Relaxed crystal structures

Pr2Ta2O7Cl2 (C2/m), relaxed in r2SCAN:
{"group": "C2/m", "cell": {"a": 15.481, "b": 3.936, "c": 6.933, "beta": 113.5}, "sites": [["Pr", "4i", 0.3091, 0, 0.3354], ["Ta", "4i", 0.0343, 0, 0.2972], ["O", "2a", 0, 0, 0], ["O", "4i", 0.0802, 0, 0.6514], ["O", "4i", 0.1731, 0, 0.428], ["O", "4i", 0.4563, 0, 0.666], ["Cl", "4i", 0.3225, 0, 0.9327]]}

Hf2Ta2O9 (P-1), relaxed in r2SCAN:
{"group": "P-1", "cell": {"a": 5.033, "b": 5.673, "c": 5.544, "alpha": 87.55, "beta": 107.02, "gamma": 91.44}, "sites": [["Ta", "2i", 0.2219, 0.087, 0.2732], ["Hf", "2i", 0.2555, 0.4062, 0.7526], ["O", "1b", 0, 0, 0.5], ["O", "2i", 0.1125, 0.4083, 0.3568], ["O", "2i", 0.0172, 0.1879, 0.9172], ["O", "2i", 0.4996, 0.8358, 0.362], ["O", "2i", 0.4993, 0.6948, 0.8599]]}

LuHfTaO6 (Cm), relaxed in r2SCAN:
{"group": "Im", "cell": {"a": 11.504, "b": 3.409, "c": 5.376, "beta": 82.43}, "sites": [["Ta", "2a", 0, 0, 0], ["Lu", "2a", 0.3461, 0, 0.0589], ["Hf", "2a", 0.7012, 0, 0.0968], ["O", "2a", 0.5128, 0, 0.6811], ["O", "2a", 0.5239, 0, 0.2184], ["O", "2a", 0.1947, 0, 0.3901], ["O", "2a", 0.1706, 0, 0.8838], ["O", "2a", 0.8511, 0, 0.2881], ["O", "2a", 0.863, 0, 0.8221]]}

LuTaO4 (P21), relaxed in r2SCAN:
{"group": "P2_1", "cell": {"a": 5.325, "b": 5.072, "c": 4.997, "beta": 89.63}, "sites": [["Ta", "2a", 0.0343, 0.25, 0.2796], ["Lu", "2a", 0.5299, 0.2653, 0.737], ["O", "2a", 0.3657, 0.176, 0.1218], ["O", "2a", 0.8882, 0.1283, 0.9535], ["O", "2a", 0.2152, 0.0062, 0.556], ["O", "2a", 0.7685, 0.0102, 0.4612]]}

LuTaO4 (P21), relaxed in r2SCAN:
{"group": "P2_1", "cell": {"a": 5.116, "b": 5.161, "c": 5.339, "beta": 98.38}, "sites": [["Ta", "2a", 0.2797, 0.04, 0.9569], ["Lu", "2a", 0.2757, 0.4636, 0.4616], ["O", "2a", 0.047, 0.3036, 0.0684], ["O", "2a", 0.1183, 0.1108, 0.6053], ["O", "2a", 0.4387, 0.7618, 0.2078], ["O", "2a", 0.4638, 0.7398, 0.7622]]}

LuTaO4 (P2/c), relaxed in PBEsol:
{"group": "P2/c", "cell": {"a": 5.047, "b": 5.38, "c": 5.22, "beta": 96.32}, "sites": [["Lu", "2e", 0, 0.7669, 0.25], ["Ta", "2f", 0.5, 0.3021, 0.25], ["O", "4g", 0.2647, 0.4366, 0.4947], ["O", "4g", 0.2473, 0.0787, 0.0945]]}

LuTaO4 (P21), relaxed in PBEsol:
{"group": "P2_1", "cell": {"a": 5.298, "b": 5.043, "c": 4.976, "beta": 89.6}, "sites": [["Ta", "2a", 0.035, 0.25, 0.2783], ["Lu", "2a", 0.5307, 0.2645, 0.7361], ["O", "2a", 0.3675, 0.1735, 0.1197], ["O", "2a", 0.8886, 0.1245, 0.951], ["O", "2a", 0.216, 0.0072, 0.5556], ["O", "2a", 0.7668, 0.0106, 0.4602]]}
